Relaxed point defects in Cs2TeO4 (Pnma)

Each is one defect in a periodic cell, named by the atoms that it adds and removes. Nearby atoms may have rearranged, and its site needn't be the most stable one. Unless it was free, the lattice is the bulk crystal's, which may come from another functional.

One O vacancy (Cs16O31Te8, charge +2), loosely relaxed in r2SCAN+rVV10:
55
Lattice="8.4685 -6.5471 0 8.4685 6.5471 0 0 0 11.5811" pbc="T T T"
O 10.085 4.926 0.719
Te 5.995 1.637 0.835
Cs 9.762 -4.945 0.924
O 10.258 -1.683 0.884
O 12.739 1.408 0.928
Cs 9.853 1.578 0.947
Te 14.55 1.58 1.023
O 4.179 1.669 1.007
O 6.654 0.156 1.676
O 6.695 3.099 1.668
O 6.545 -3.411 1.857
O 15.259 0.179 1.961
Cs 4.207 -1.592 2.407
Cs 12.847 -1.627 2.461
Cs 8.588 4.554 3.132
Cs 8.481 -1.505 3.271
O 9.17 -4.304 3.889
O 11.156 2.909 4.034
O 11.106 -0.08 4.22
O 2.341 -0.258 4.415
Cs 5.758 1.557 4.601
O 8.612 1.521 4.687
Cs 14.103 1.884 4.685
Te 10.424 1.473 4.894
O 5.953 -1.61 4.971
Te 9.844 -5.446 5.099
O 6.206 4.679 5.144
O 8.158 -6.234 5.755
O 10.67 -4.696 6.518
Te 7.134 5.391 6.522
O 10.957 1.55 6.642
Te 6.549 -1.543 6.699
O 8.365 -1.659 6.813
Cs 2.893 -1.975 6.959
Cs 11.255 -1.606 6.997
O 8.34 4.312 7.306
O 5.931 0.027 7.399
O 5.813 -2.963 7.584
O 14.525 -0.257 7.653
Cs 8.461 1.49 8.343
Cs 8.296 -4.611 8.522
Cs 4.041 1.512 9.126
Cs 12.708 1.56 9.231
O 1.605 -0.255 9.673
O 10.325 3.329 9.839
O 10.267 -3.136 9.891
O 10.275 -0.195 9.909
Te 2.334 -1.64 10.619
Cs 7.138 4.918 10.59
O 12.741 -1.699 10.691
Cs 7.045 -1.632 10.69
O 4.147 -1.452 10.653
O 6.593 1.63 10.69
Te 10.92 -1.674 10.763
O 6.835 -4.948 10.94

One O vacancy (Cs16O31Te8, charge +1, atomic moments summing to 0.8 μB), loosely relaxed in r2SCAN+rVV10:
55
Lattice="8.4685 -6.5471 0 8.4685 6.5471 0 0 0 11.5811" pbc="T T T"
O 10.085 4.954 0.726
Te 6.008 1.629 0.836
O 10.22 -1.643 0.87
O 12.717 1.531 0.929
O 4.186 1.654 0.885
Cs 9.792 -4.938 1.015
Cs 9.827 1.586 0.952
Te 14.535 1.583 1.037
O 6.636 0.14 1.683
O 6.676 3.093 1.693
O 6.63 -3.437 1.867
O 15.154 0.179 2.027
Cs 4.203 -1.627 2.429
Cs 12.751 -1.723 2.536
Cs 8.519 4.71 3.174
Cs 8.453 -1.498 3.3
O 10.542 -3.625 3.83
O 10.95 3.028 4.032
O 2.426 0.049 4.145
O 11.03 0.056 4.115
Cs 5.611 1.582 4.716
O 8.502 1.502 4.834
Cs 13.97 1.74 4.783
Te 10.326 1.546 4.899
Te 10.155 -5.033 4.951
O 5.903 -1.698 4.973
O 14.357 -1.928 5.293
O 16.595 -0.011 5.734
O 2.626 1.773 6.515
O 10.979 1.607 6.607
Te 6.976 5.351 6.566
Te 6.528 -1.655 6.691
O 8.354 -1.742 6.732
Cs 2.634 -1.758 6.853
Cs 11.347 -1.598 6.877
O 5.904 -0.128 7.475
O 7.983 4.142 7.46
O 5.855 -3.118 7.554
O 14.431 -0.228 7.726
Cs 8.442 1.405 8.309
Cs 8.371 -4.761 8.423
Cs 4.086 1.538 9.134
Cs 12.681 1.607 9.221
O 1.704 -0.284 9.651
O 10.19 -3.181 9.939
O 10.29 -0.23 9.873
O 10.239 3.303 9.876
Cs 7.112 4.893 10.5
Te 2.344 -1.688 10.632
O 12.711 -1.791 10.684
Cs 7.054 -1.697 10.677
O 4.164 -1.608 10.689
O 6.668 1.608 10.713
Te 10.892 -1.709 10.754
O 6.837 -5.008 10.959

One Te vacancy (Cs16O32Te7, charge -6), loosely relaxed in r2SCAN+rVV10:
55
Lattice="8.4685 -6.5471 0 8.4685 6.5471 0 0 0 11.5811" pbc="T T T"
O 10.17 -1.569 0.769
Te 14.664 1.638 0.821
O 10.168 4.837 0.77
Te 6.276 1.635 0.942
O 4.453 1.63 1.109
Cs 9.942 1.628 1.108
O 12.842 1.636 1.07
O 6.859 -3.343 1.493
O 15.335 0.086 1.522
O 7.02 0.115 1.658
O 7.014 3.158 1.658
Cs 4.339 -1.64 2.409
Cs 12.811 -1.623 2.408
Cs 10.005 -4.904 2.458
Cs 8.569 -1.911 3.54
Cs 8.579 5.158 3.533
O 10.76 0.176 3.913
O 10.767 3.099 3.924
O 11.235 -2.952 3.954
O 2.727 -0.326 3.965
O 7.927 -4.797 4.552
Cs 13.899 1.636 4.723
Cs 4.713 1.628 4.758
Te 10.222 1.635 4.873
O 5.801 -1.62 5.13
O 14.281 -1.644 5.13
O 8.408 1.64 5.09
Cs 11.325 -2.123 6.482
Cs 2.862 -1.152 6.495
O 11.025 1.63 6.526
O 8.416 -1.563 6.71
O 8.415 4.845 6.694
Te 6.596 -1.666 6.772
Te 6.596 4.933 6.778
O 3.136 1.643 6.959
Cs 8.818 -4.904 7.22
O 6.059 -3.187 7.627
O 14.538 -0.086 7.626
O 6.039 -0.273 7.811
O 6.045 3.54 7.818
Cs 8.372 1.629 8.175
Cs 12.598 1.635 8.987
Cs 4.064 1.635 9.347
O 9.986 -2.971 9.71
O 1.514 -0.306 9.713
O 10.184 -0.009 9.9
O 10.182 3.28 9.9
Cs 7.078 -1.701 10.521
Cs 7.075 4.975 10.534
O 6.567 -4.922 10.609
Te 2.295 -1.683 10.622
O 12.596 -1.663 10.558
O 4.126 -1.612 10.559
Te 10.764 -1.594 10.62
O 6.841 1.636 10.769

One Te vacancy (Cs16O32Te7, charge -4, atomic moments summing to 1.7 μB), loosely relaxed in r2SCAN+rVV10:
55
Lattice="8.4685 -6.5471 0 8.4685 6.5471 0 0 0 11.5811" pbc="T T T"
Te 6.24 1.618 0.821
O 10.208 5.057 0.759
O 10.128 -1.609 0.855
Te 14.657 1.673 0.899
O 4.431 1.76 0.945
O 12.839 1.771 1.012
Cs 9.943 1.755 1.064
O 6.852 0.058 1.547
O 15.24 0.078 1.558
O 7.034 3.052 1.622
Cs 10.1 -4.858 1.803
O 6.911 -3.529 1.903
Cs 12.826 -1.74 2.504
Cs 4.328 -1.635 2.46
Cs 8.525 5.03 3.391
Cs 8.657 -1.612 3.467
O 2.77 0.065 3.789
O 11.128 0.293 3.889
O 10.995 -3.249 3.98
O 10.793 3.173 3.96
O 8.532 1.333 4.801
Te 10.327 1.64 4.831
Cs 14.056 1.498 4.855
Cs 4.974 1.812 4.871
O 5.932 -1.84 4.97
O 14.186 -1.649 5.065
O 16.213 -0.021 5.74
Cs 2.478 -1.052 6.419
Cs 11.425 -1.876 6.526
O 11.057 1.64 6.504
Te 6.785 5.107 6.6
Te 6.486 -1.624 6.695
O 8.305 -1.56 6.795
O 2.774 1.821 6.762
O 8.412 4.182 6.751
O 5.779 -0.125 7.448
O 5.907 3.696 7.543
O 5.926 -3.075 7.647
O 14.576 -0.18 7.83
Cs 8.56 -4.811 7.966
Cs 8.287 1.696 8.063
Cs 12.655 1.572 9.037
Cs 4.175 1.853 9.035
O 1.726 -0.209 9.643
O 10.16 -2.929 9.778
O 10.134 0.029 10.023
O 10.266 3.366 9.967
Cs 7.038 4.929 10.266
Cs 7.102 -1.636 10.441
Te 2.387 -1.587 10.635
O 6.74 -4.696 10.75
O 4.213 -1.54 10.672
Te 10.792 -1.518 10.738
O 6.785 1.611 10.658
O 12.615 -1.484 10.769

One Te vacancy (Cs16O32Te7, charge -2), loosely relaxed in r2SCAN+rVV10:
55
Lattice="8.4685 -6.5471 0 8.4685 6.5471 0 0 0 11.5811" pbc="T T T"
O 10.063 -1.929 0.723
O 10.025 5.278 0.71
O 12.542 1.542 0.772
Te 6.088 1.708 0.935
Te 14.36 1.652 0.868
Cs 9.748 1.655 1.045
O 4.262 1.759 0.963
O 6.343 -3.336 1.7
O 14.956 0.145 1.712
O 6.709 0.199 1.762
O 6.763 3.177 1.796
Cs 9.819 -4.869 2.043
Cs 12.696 -1.7 2.432
Cs 4.132 -1.416 2.53
Cs 8.326 -1.821 3.39
Cs 8.462 5.212 3.435
O 10.884 3.074 3.937
O 10.88 0.062 3.957
O 8.154 -4.723 4.264
O 3.044 0.533 4.323
Cs 14.08 1.683 4.655
Cs 5.707 1.637 4.835
Te 10.362 1.576 4.851
O 8.549 1.579 4.991
O 2.849 1.773 5.049
O 14.231 -1.698 5.094
O 5.81 -1.581 5.143
O 3.273 1.597 6.444
O 8.479 -1.625 6.54
O 11.102 1.57 6.525
O 8.415 4.904 6.52
Cs 11.326 -1.892 6.631
Cs 2.886 -1.426 6.587
Te 6.603 4.937 6.72
Te 6.669 -1.651 6.756
Cs 8.839 -4.919 7.01
O 6.127 -3.148 7.642
O 14.532 -0.093 7.57
O 6.181 -0.199 7.746
O 6.091 3.505 7.726
Cs 8.493 1.681 8.262
Cs 4.177 1.617 9.113
Cs 12.625 1.662 9.064
O 1.76 -0.301 9.439
O 10.291 -2.963 9.467
O 10.143 -0.08 10.035
O 10.165 3.372 10.075
Cs 7.072 5.083 10.533
Cs 7.053 -1.723 10.582
Te 10.802 -1.671 10.646
Te 2.311 -1.552 10.645
O 6.641 -4.867 10.784
O 4.133 -1.563 10.763
O 12.623 -1.609 10.76
O 6.776 1.71 10.82

One Te vacancy (Cs16O32Te7, charge -5, atomic moments summing to 0.9 μB), relaxed in r2SCAN+rVV10:
55
Lattice="8.4685 -6.5471 0 8.4685 6.5471 0 0 0 11.5811" pbc="T T T"
O 10.161 -1.592 0.768
Te 14.644 1.639 0.831
O 10.157 4.855 0.777
Te 6.268 1.634 0.925
O 4.451 1.625 1.097
Cs 9.933 1.625 1.097
O 12.835 1.635 1.116
O 6.855 -3.362 1.51
O 15.337 0.116 1.548
O 7.002 0.127 1.659
O 6.989 3.149 1.655
Cs 10.034 -4.907 2.416
Cs 4.325 -1.645 2.431
Cs 12.795 -1.616 2.424
Cs 8.568 -1.909 3.534
Cs 8.578 5.164 3.529
O 10.758 0.184 3.915
O 10.775 3.102 3.927
O 11.248 -2.994 3.994
O 2.745 -0.282 4.019
O 7.972 -4.788 4.575
Cs 4.838 1.628 4.717
Cs 13.917 1.636 4.729
Te 10.21 1.642 4.866
O 14.289 -1.652 5.12
O 5.81 -1.61 5.122
O 8.397 1.653 5.067
Cs 11.327 -2.048 6.503
Cs 2.866 -1.238 6.533
O 11.015 1.634 6.513
O 8.416 -1.545 6.708
O 8.413 4.837 6.696
Te 6.598 -1.656 6.766
Te 6.595 4.923 6.771
O 3.106 1.632 6.898
Cs 8.787 -4.904 7.241
O 6.061 -3.183 7.608
O 14.535 -0.095 7.613
O 6.022 -0.268 7.801
O 6.026 3.53 7.801
Cs 8.378 1.629 8.176
Cs 12.593 1.634 8.967
Cs 4.073 1.632 9.305
O 10.007 -2.979 9.699
O 1.537 -0.303 9.71
O 10.19 -0.02 9.904
O 10.191 3.287 9.91
Cs 7.074 -1.71 10.508
Cs 7.073 4.982 10.522
O 6.539 -4.928 10.623
Te 2.294 -1.679 10.635
O 12.593 -1.673 10.576
O 4.122 -1.607 10.588
Te 10.764 -1.603 10.625
O 6.815 1.633 10.754

One Te vacancy (Cs16O32Te7, charge -3, atomic moments summing to 2.5 μB), loosely relaxed in r2SCAN+rVV10:
55
Lattice="8.4685 -6.5471 0 8.4685 6.5471 0 0 0 11.5811" pbc="T T T"
O 10.134 -1.71 0.785
O 10.132 4.993 0.782
Te 6.203 1.635 0.891
Te 14.554 1.637 0.853
O 4.386 1.634 1.002
O 12.733 1.64 0.986
Cs 9.86 1.637 1.079
O 6.729 -3.407 1.662
O 6.893 0.132 1.666
O 15.193 0.134 1.664
O 6.892 3.14 1.663
Cs 10.017 -4.912 2.012
Cs 12.754 -1.66 2.455
Cs 4.285 -1.614 2.453
Cs 8.565 -1.863 3.5
Cs 8.566 5.136 3.5
O 10.837 0.179 3.926
O 10.837 3.105 3.933
O 11.229 -3.229 4.006
O 2.76 -0.045 4.005
O 8.209 -4.91 4.61
Cs 14.065 1.637 4.738
Cs 5.069 1.635 4.764
Te 10.267 1.64 4.863
O 8.455 1.638 5.037
O 5.845 -1.668 5.085
O 14.311 -1.607 5.086
O 11.091 1.636 6.495
Cs 11.306 -1.992 6.561
Cs 2.835 -1.274 6.559
O 8.407 -1.551 6.693
O 3.011 1.64 6.743
O 8.405 4.821 6.689
Te 6.589 -1.639 6.754
Te 6.588 4.913 6.754
Cs 8.715 -4.908 7.614
O 6.069 -3.168 7.603
O 14.543 -0.101 7.6
O 5.972 -0.22 7.716
O 5.97 3.499 7.72
Cs 8.41 1.639 8.191
Cs 12.599 1.637 9.026
Cs 4.106 1.639 9.2
O 10.106 -2.99 9.667
O 1.638 -0.28 9.66
O 10.177 -0.049 9.961
O 10.18 3.326 9.963
Cs 7.074 -1.712 10.542
Cs 7.073 4.988 10.545
O 6.619 -4.909 10.69
O 12.61 -1.652 10.654
Te 2.316 -1.643 10.659
O 4.141 -1.612 10.655
Te 10.784 -1.624 10.661
O 6.785 1.633 10.737

One Te vacancy (Cs16O32Te7, charge -1, atomic moments summing to 0.8 μB), loosely relaxed in r2SCAN+rVV10:
55
Lattice="8.4685 -6.5471 0 8.4685 6.5471 0 0 0 11.5811" pbc="T T T"
O 10.082 -1.959 0.709
O 10.023 5.273 0.703
O 12.665 1.52 0.892
Te 6.1 1.73 0.934
Te 14.483 1.665 0.893
Cs 9.81 1.658 1.015
O 4.281 1.808 1.036
O 6.51 -3.343 1.74
O 6.818 3.202 1.748
O 6.72 0.226 1.767
O 15.161 0.218 1.779
Cs 9.868 -4.888 1.902
Cs 12.769 -1.605 2.377
Cs 4.172 -1.466 2.512
Cs 8.401 -1.69 3.369
Cs 8.559 5.093 3.436
O 10.903 3.048 3.918
O 10.88 0.074 3.966
O 2.871 0.398 4.277
O 8.307 -4.621 4.516
Cs 14.111 1.694 4.736
Cs 5.541 1.621 4.802
Te 10.323 1.581 4.844
O 2.524 1.622 4.934
O 14.254 -1.685 5.032
O 8.506 1.604 4.958
O 5.859 -1.615 5.089
O 3.003 1.6 6.292
O 11.113 1.596 6.493
O 8.394 4.883 6.541
Cs 11.287 -1.902 6.6
Cs 2.855 -1.451 6.603
O 8.458 -1.509 6.617
Te 6.644 -1.626 6.741
Te 6.578 4.913 6.683
Cs 8.75 -4.93 7.497
O 14.499 -0.108 7.517
O 6.129 -3.149 7.604
O 6.032 -0.194 7.69
O 6.016 3.475 7.653
Cs 8.466 1.661 8.247
Cs 4.157 1.618 9.059
Cs 12.64 1.643 9.08
O 1.777 -0.306 9.449
O 10.313 -2.965 9.452
O 10.145 -0.081 10.039
O 10.199 3.359 10.064
Cs 7.083 5.041 10.524
Cs 7.055 -1.664 10.584
Te 10.816 -1.672 10.634
Te 2.327 -1.563 10.649
O 12.636 -1.591 10.749
O 6.692 -4.862 10.779
O 4.146 -1.557 10.802
O 6.718 1.698 10.795

One interstitial O atom (Cs16O33Te8, charge -2), relaxed in r2SCAN+rVV10:
57
Lattice="8.4685 -6.5471 0 8.4685 6.5471 0 0 0 11.5811" pbc="T T T"
O 10.128 -1.676 0.596
O 10.134 4.936 0.598
Cs 9.996 1.638 0.87
Te 14.688 1.634 0.942
O 12.865 1.627 0.974
Cs 10.158 -4.911 1.065
O 6.437 -0.257 1.239
Te 6.405 1.637 1.179
O 6.442 3.53 1.224
O 4.528 1.644 1.429
O 6.834 -3.444 1.821
O 15.315 0.156 1.799
Cs 12.704 -1.716 2.365
Cs 4.235 -1.563 2.37
O 7.644 1.642 2.612
Cs 8.344 -1.341 3.162
Cs 8.347 4.615 3.157
O 2.216 0.151 3.949
O 10.682 -3.423 3.955
O 10.83 0.161 4.035
O 10.831 3.113 4.041
Cs 14.012 1.635 4.707
Cs 5.602 1.635 4.775
Te 10.174 -4.912 4.881
O 14.336 -1.708 5.013
O 5.863 -1.547 5.016
Te 10.289 1.635 4.969
O 8.376 -4.914 5.164
O 8.527 1.635 5.412
O 2.598 1.633 6.48
O 11.251 1.633 6.528
Te 6.578 -1.678 6.695
O 8.397 -1.727 6.711
Cs 11.287 -1.672 6.682
Cs 2.819 -1.605 6.683
Te 6.581 4.952 6.694
O 8.401 4.992 6.71
O 5.909 -3.203 7.435
O 14.388 -0.073 7.448
O 5.972 -0.242 7.646
O 5.968 3.513 7.634
Cs 8.455 -4.906 8.279
Cs 8.374 1.638 8.36
Cs 12.695 1.636 9.166
Cs 4.51 1.639 9.423
O 10.187 -0.25 9.573
O 10.195 3.536 9.559
O 10.501 -3.195 9.67
O 2.03 -0.066 9.688
Te 2.435 -1.637 10.523
Cs 7.133 -1.568 10.544
Te 10.9 -1.633 10.523
Cs 7.134 4.848 10.535
O 4.234 -1.877 10.61
O 12.699 -1.389 10.611
O 6.869 -4.899 10.812
O 7.09 1.628 10.995

One interstitial O atom (Cs16O33Te8, charge -1, atomic moments summing to 0.9 μB), loosely relaxed in r2SCAN+rVV10:
57
Lattice="8.4685 -6.5471 0 8.4685 6.5471 0 0 0 11.5811" pbc="T T T"
O 10.118 -1.653 0.667
O 10.119 4.919 0.667
Cs 10.008 1.638 0.827
O 12.85 1.633 0.916
Te 14.673 1.638 0.916
Cs 10.037 -4.908 1.021
Te 6.274 1.639 1.05
O 4.423 1.64 1.06
O 6.463 -0.206 1.389
O 6.466 3.483 1.385
O 6.806 -3.43 1.791
O 15.282 0.153 1.775
Cs 4.219 -1.671 2.407
Cs 12.689 -1.604 2.404
O 7.554 1.638 2.482
Cs 8.434 -1.478 3.237
Cs 8.433 4.754 3.237
O 10.817 -3.427 3.957
O 2.348 0.153 3.951
O 10.857 0.162 4.046
O 10.851 3.117 4.059
Cs 5.603 1.635 4.837
Cs 14.061 1.636 4.755
Te 10.271 -4.913 4.868
O 14.361 -1.677 5.007
O 5.892 -1.59 5.007
Te 10.304 1.635 4.974
O 8.461 -4.914 5.065
O 8.516 1.628 5.307
O 2.646 1.632 6.494
O 11.209 1.631 6.563
Te 6.61 -1.672 6.688
O 8.43 -1.713 6.682
Cs 11.321 -1.664 6.738
Cs 2.853 -1.615 6.74
Te 6.612 4.942 6.688
O 8.432 4.973 6.681
O 5.953 -3.18 7.475
O 14.429 -0.1 7.484
O 6.005 -0.218 7.612
O 5.999 3.485 7.604
Cs 8.46 -4.906 8.233
Cs 8.403 1.639 8.315
Cs 12.696 1.637 9.164
Cs 4.37 1.636 9.285
O 10.368 -3.163 9.719
O 10.202 -0.201 9.677
O 1.894 -0.1 9.731
O 10.205 3.485 9.665
Cs 7.103 -1.603 10.534
Cs 7.104 4.883 10.532
O 4.213 -1.767 10.645
Te 2.4 -1.632 10.581
Te 10.87 -1.637 10.58
O 12.682 -1.499 10.646
O 6.882 -4.899 10.798
O 6.987 1.637 10.923

O in place of one Cs atom (Cs15O33Te8, charge +1), loosely relaxed in r2SCAN+rVV10:
56
Lattice="8.4685 -6.5471 0 8.4685 6.5471 0 0 0 11.5811" pbc="T T T"
Cs 9.725 -4.918 0.794
O 10.047 -1.734 0.793
O 10.18 4.955 0.921
Te 6.089 1.674 1.04
Te 14.618 1.653 0.964
O 12.802 1.797 1.001
Cs 9.977 1.605 1.101
O 6.636 0.034 1.535
O 7.043 3.056 1.678
O 6.876 -3.463 1.83
O 15.189 0.114 1.757
O 4.258 1.931 1.821
Cs 4.365 -1.845 2.518
Cs 12.799 -1.518 2.518
O 4.382 1.532 3.234
Cs 8.444 -1.405 3.352
Cs 8.467 4.865 3.435
O 3.207 0.805 3.497
O 8.841 -5.189 3.956
O 11.164 0.348 3.961
O 10.924 3.282 4.226
O 10.924 -2.965 4.289
Te 10.405 -4.643 4.656
O 8.55 1.501 4.79
Cs 14.191 1.558 4.812
Te 10.354 1.683 4.91
O 5.786 -1.732 5.105
O 14.287 -1.573 5.081
O 2.312 1.277 6.3
O 8.424 -2.335 6.368
O 10.963 1.593 6.636
Te 6.673 -1.886 6.692
O 8.36 4.702 6.687
Te 6.54 4.866 6.754
Cs 2.817 -1.815 6.944
Cs 11.265 -1.504 6.93
O 5.916 -3.28 7.6
O 14.573 -0.118 7.6
O 6.478 -0.415 7.747
O 5.812 3.52 7.744
Cs 8.347 1.759 8.245
Cs 8.457 -4.954 8.306
Cs 4.12 1.374 8.667
Cs 12.635 1.562 9.225
O 10.475 -3.19 9.823
O 10.053 -0.244 9.821
O 1.647 -0.24 9.87
O 10.211 3.348 10.01
Cs 7.03 -1.712 10.552
Cs 7.001 4.947 10.555
Te 10.825 -1.636 10.72
O 4.159 -1.538 10.743
O 6.817 -4.894 10.84
Te 2.341 -1.66 10.786
O 12.615 -1.353 10.895
O 5.853 1.842 10.85

O in place of one Cs atom (Cs15O33Te8, charge -1), loosely relaxed in r2SCAN+rVV10:
56
Lattice="8.4685 -6.5471 0 8.4685 6.5471 0 0 0 11.5811" pbc="T T T"
Te 6.131 1.615 0.715
O 10.158 -1.683 0.757
O 4.31 1.611 0.84
O 12.733 1.671 0.758
O 10.179 4.849 0.788
Te 14.548 1.634 0.902
Cs 9.861 -4.939 0.956
Cs 9.859 1.587 0.975
O 6.846 0.111 1.456
O 6.845 3.11 1.474
O 6.693 -3.45 1.806
O 15.133 0.134 1.764
Cs 12.79 -1.866 2.466
Cs 4.34 -1.484 2.467
Cs 8.435 -1.529 3.337
Cs 8.444 4.753 3.323
O 10.754 -3.445 3.931
O 2.312 0.101 3.889
O 11.124 0.118 3.95
O 11.098 3.103 3.98
O 8.616 1.582 4.603
Cs 14.115 1.657 4.726
Te 10.266 -4.964 4.816
Te 10.424 1.595 4.768
O 8.45 -4.992 4.978
O 14.319 -1.373 4.989
O 5.795 -1.69 5.065
O 2.524 1.558 6.489
O 11.011 1.58 6.505
O 8.406 -1.594 6.594
Cs 2.818 -1.671 6.733
Te 6.584 -1.702 6.71
Cs 11.3 -1.713 6.722
O 5.865 3.013 6.724
O 8.341 4.615 6.705
Te 6.544 4.877 6.653
O 6.094 -3.27 7.514
O 14.591 -0.127 7.542
O 5.951 -0.369 7.773
Cs 8.36 1.599 8.08
O 5.789 3.767 8.102
Cs 8.48 -4.944 8.237
Cs 4.125 1.51 9
Cs 12.693 1.58 9.068
O 10.281 -3.122 9.773
O 1.709 -0.276 9.793
O 10.168 -0.167 9.798
O 10.226 3.315 9.836
Cs 7.108 -1.691 10.538
Te 10.861 -1.627 10.649
O 6.68 1.631 10.553
Cs 7.125 4.966 10.603
Te 2.383 -1.732 10.668
O 4.204 -1.683 10.652
O 12.68 -1.541 10.68
O 6.864 -4.898 10.826

O in place of one Te atom (Cs16O33Te7, charge -2, atomic moments summing to 1.7 μB), loosely relaxed in r2SCAN+rVV10:
56
Lattice="8.4685 -6.5471 0 8.4685 6.5471 0 0 0 11.5811" pbc="T T T"
O 10.079 5.195 0.675
O 10.125 -1.871 0.806
Te 6.146 1.639 0.879
Te 14.568 1.573 0.867
O 4.329 1.754 0.865
O 12.745 1.632 0.964
Cs 9.842 1.647 1.055
O 6.782 -3.49 1.68
O 6.738 0.117 1.698
O 15.141 0.064 1.718
O 6.85 3.108 1.709
Cs 10.066 -4.928 2.036
Cs 4.296 -1.774 2.361
Cs 12.732 -1.738 2.521
Cs 8.551 -1.925 3.542
Cs 8.562 5.077 3.463
O 2.973 -0.07 3.861
O 10.799 3.058 3.925
O 10.811 0.117 3.963
O 11.248 -3.389 4.431
O 8.133 -4.832 4.715
Cs 5.3 1.547 4.739
Cs 14.003 1.612 4.735
Te 10.233 1.598 4.865
O 14.341 -1.592 5.046
O 8.422 1.599 5.035
O 10.783 -4.556 5.117
O 5.875 -1.78 5.08
Cs 2.818 -1.237 6.443
O 2.871 1.921 6.431
O 11.057 1.614 6.5
O 8.405 4.831 6.686
Te 6.585 4.899 6.727
Cs 11.309 -1.672 6.808
Te 6.571 -1.642 6.765
O 8.388 -1.5 6.766
O 5.864 -0.163 7.562
O 14.494 -0.148 7.605
O 5.957 3.451 7.637
Cs 8.643 -4.883 7.718
O 6.071 -3.117 7.713
Cs 8.405 1.622 8.22
Cs 4.134 1.658 9.106
Cs 12.601 1.654 9.09
O 1.784 -0.291 9.458
O 10.26 -2.983 9.601
O 10.157 3.345 9.997
O 10.16 -0.081 10.061
Cs 7.098 4.953 10.545
Cs 7.1 -1.738 10.595
Te 2.337 -1.602 10.595
O 6.678 -4.996 10.718
O 4.16 -1.651 10.674
Te 10.825 -1.655 10.713
O 12.648 -1.584 10.756
O 6.802 1.618 10.752

O in place of one Te atom (Cs16O33Te7, charge -4), loosely relaxed in r2SCAN+rVV10:
56
Lattice="8.4685 -6.5471 0 8.4685 6.5471 0 0 0 11.5811" pbc="T T T"
O 10.033 5.078 0.623
Te 6.226 1.584 0.807
O 10.24 -1.802 0.879
Te 14.649 1.488 0.874
O 12.824 1.57 0.923
Cs 9.945 1.586 0.995
O 4.437 1.606 1.149
O 7.005 0.1 1.524
O 7 3.084 1.505
O 15.194 -0.073 1.649
O 6.886 -3.68 1.832
Cs 10.133 -5.03 2.212
Cs 4.358 -1.711 2.325
Cs 12.793 -1.833 2.575
Cs 8.471 -1.758 3.368
Cs 8.651 4.802 3.369
O 2.556 -0.416 3.756
O 10.983 2.889 3.822
O 10.831 -0.026 4.011
O 11.29 -3.316 4.406
Cs 5.183 1.371 4.702
Te 10.287 1.524 4.811
Cs 13.967 1.798 4.837
O 8.464 1.625 4.866
O 5.77 -1.515 4.95
O 14.33 -1.546 5.02
O 10.575 -4.199 5.32
O 7.625 -3.193 5.686
Cs 2.926 -1.251 6.307
O 11.007 1.577 6.492
O 2.939 1.992 6.464
Te 6.659 -1.828 6.594
O 8.398 5.025 6.581
Te 6.582 4.978 6.694
Cs 11.028 -1.732 6.789
O 5.881 -0.24 7.309
O 8.257 -1.401 7.516
O 5.674 -3.028 7.624
O 14.473 -0.068 7.559
O 6.055 3.527 7.663
Cs 8.633 -4.771 7.843
Cs 8.311 1.463 8.121
Cs 4.181 1.48 8.88
Cs 12.617 1.677 9.056
O 1.68 -0.331 9.449
O 10.296 -3.139 9.77
O 10.14 3.276 9.93
O 10.279 -0.164 10.035
Cs 7.02 -1.748 10.214
Te 2.29 -1.657 10.538
Cs 7.114 4.898 10.466
O 4.112 -1.642 10.637
O 6.625 1.566 10.605
O 6.757 -4.999 10.722
Te 10.892 -1.73 10.755
O 12.718 -1.722 10.782

O in place of one Te atom (Cs16O33Te7, charge -1, atomic moments summing to 0.8 μB), relaxed in r2SCAN+rVV10:
56
Lattice="8.4685 -6.5471 0 8.4685 6.5471 0 0 0 11.5811" pbc="T T T"
O 10.077 -1.922 0.723
O 10.059 5.239 0.719
Te 6.122 1.648 0.924
O 12.65 1.604 0.87
Te 14.472 1.632 0.909
O 4.298 1.684 0.901
Cs 9.802 1.622 1.05
Cs 9.898 -4.899 1.662
O 6.778 3.149 1.733
O 6.562 -3.406 1.773
O 15.067 0.146 1.788
O 6.728 0.169 1.811
Cs 12.699 -1.739 2.48
Cs 4.219 -1.527 2.493
Cs 8.519 -1.895 3.477
Cs 8.533 5.16 3.465
O 10.857 0.14 3.968
O 10.864 3.108 3.952
O 11.268 -3.709 4.219
O 2.816 0.466 4.179
O 8.173 -4.902 4.628
Cs 5.582 1.636 4.803
Cs 14.026 1.63 4.753
O 2.335 1.643 4.905
Te 10.3 1.63 4.871
O 8.491 1.639 5.037
O 5.841 -1.698 5.083
O 14.328 -1.627 5.061
O 2.893 1.625 6.248
O 11.114 1.639 6.509
Cs 2.838 -1.449 6.624
Cs 11.309 -1.824 6.65
Te 6.598 -1.644 6.749
O 8.417 -1.575 6.661
Te 6.597 4.914 6.736
O 8.417 4.856 6.669
O 5.97 -0.169 7.618
O 14.514 -0.124 7.598
O 5.969 3.462 7.641
Cs 8.636 -4.915 7.742
O 6.067 -3.13 7.662
Cs 8.455 1.642 8.255
Cs 4.194 1.633 9.127
Cs 12.629 1.629 9.116
O 10.289 -3.017 9.524
O 1.833 -0.292 9.492
O 10.179 -0.106 10
O 10.198 3.358 10.047
Cs 7.084 -1.715 10.603
Te 10.825 -1.685 10.649
Cs 7.089 4.987 10.596
Te 2.358 -1.59 10.661
O 6.724 -4.916 10.811
O 4.177 -1.612 10.804
O 12.645 -1.643 10.755
O 6.803 1.596 10.808
